Relaxed crystal structures

Pb5Bi2S8 (P-3m1), relaxed in r2SCAN:
{"group": "P-3m1", "cell": {"a": 4.152, "c": 26.944}, "sites": [["Pb", "1a", 0, 0, 0], ["Pb", "2d", "1/3", "2/3", 0.1304], ["Pb", "2d", "1/3", "2/3", 0.7389], ["Bi", "2c", 0, 0, 0.394], ["S", "2c", 0, 0, 0.1955], ["S", "2d", "1/3", "2/3", 0.3258], ["S", "2d", "1/3", "2/3", 0.5561], ["S", "2d", "1/3", "2/3", 0.9348]]}

Pb5Bi2S8 (Cmcm), relaxed in r2SCAN:
{"group": "Cmcm", "cell": {"a": 4.11, "b": 13.773, "c": 28.117}, "sites": [["Pb", "8f", 0, 0.366, 0.0339], ["Pb", "8f", 0, 0.0926, 0.0995], ["Pb", "4c", 0, 0.5678, 0.25], ["Bi", "8f", 0, 0.8185, 0.1654], ["S", "4a", 0, 0, 0], ["S", "8f", 0, 0.7268, 0.0685], ["S", "8f", 0, 0.4429, 0.1314], ["S", "8f", 0, 0.184, 0.1882], ["S", "4c", 0, 0.9184, 0.25]]}

Pb5Bi2S8 (C2/m), relaxed in r2SCAN:
{"group": "C2/m", "cell": {"a": 13.844, "b": 4.127, "c": 28.175, "beta": 92.45}, "sites": [["Pb", "4i", 0.3669, 0, 0.0312], ["Pb", "4i", 0.3638, 0, 0.4657], ["Pb", "4i", 0.0987, 0, 0.0988], ["Pb", "4i", 0.0801, 0, 0.3985], ["Pb", "4i", 0.5542, 0, 0.2364], ["Bi", "4i", 0.8287, 0, 0.1665], ["Bi", "4i", 0.7984, 0, 0.3376], ["S", "2a", 0, 0, 0], ["S", "2c", 0, 0, 0.5], ["S", "4i", 0.7276, 0, 0.062], ["S", "4i", 0.7239, 0, 0.427], ["S", "4i", 0.4655, 0, 0.1389], ["S", "4i", 0.4309, 0, 0.3733], ["S", "4i", 0.2037, 0, 0.1867], ["S", "4i", 0.172, 0, 0.3116], ["S", "4i", 0.9172, 0, 0.2512]]}

LiPbI3 (P21/m), relaxed in r2SCAN:
{"group": "P2_1/m", "cell": {"a": 7.875, "b": 4.685, "c": 11.032, "beta": 91.42}, "sites": [["Li", "2e", 0.1097, 0.25, 0.4049], ["Pb", "2e", 0.4145, 0.25, 0.8287], ["I", "2e", 0.0599, 0.25, 0.6586], ["I", "2e", 0.4454, 0.25, 0.3408], ["I", "2e", 0.7488, 0.25, -0.0004]]}

LiPbI3 (R-3), relaxed in r2SCAN:
{"group": "R-3", "cell": {"a": 7.827, "c": 21.524}, "sites": [["Li", "6c", 0, 0, 0.1564], ["Pb", "6c", 0, 0, 0.344], ["I", "18f", 0.3212, 0.0124, 0.2449]]}

LiPbI3 (P-3), relaxed in r2SCAN:
{"group": "P-3", "cell": {"a": 7.795, "c": 14.541}, "sites": [["Li", "2d", "1/3", "2/3", 0.0022], ["Li", "2d", "1/3", "2/3", 0.2664], ["Pb", "2c", 0, 0, 0.2467], ["Pb", "2d", "1/3", "2/3", 0.7345], ["I", "6g", 1.005, 0.3577, 0.1189], ["I", "6g", 0.6576, 0.9763, 0.3734]]}
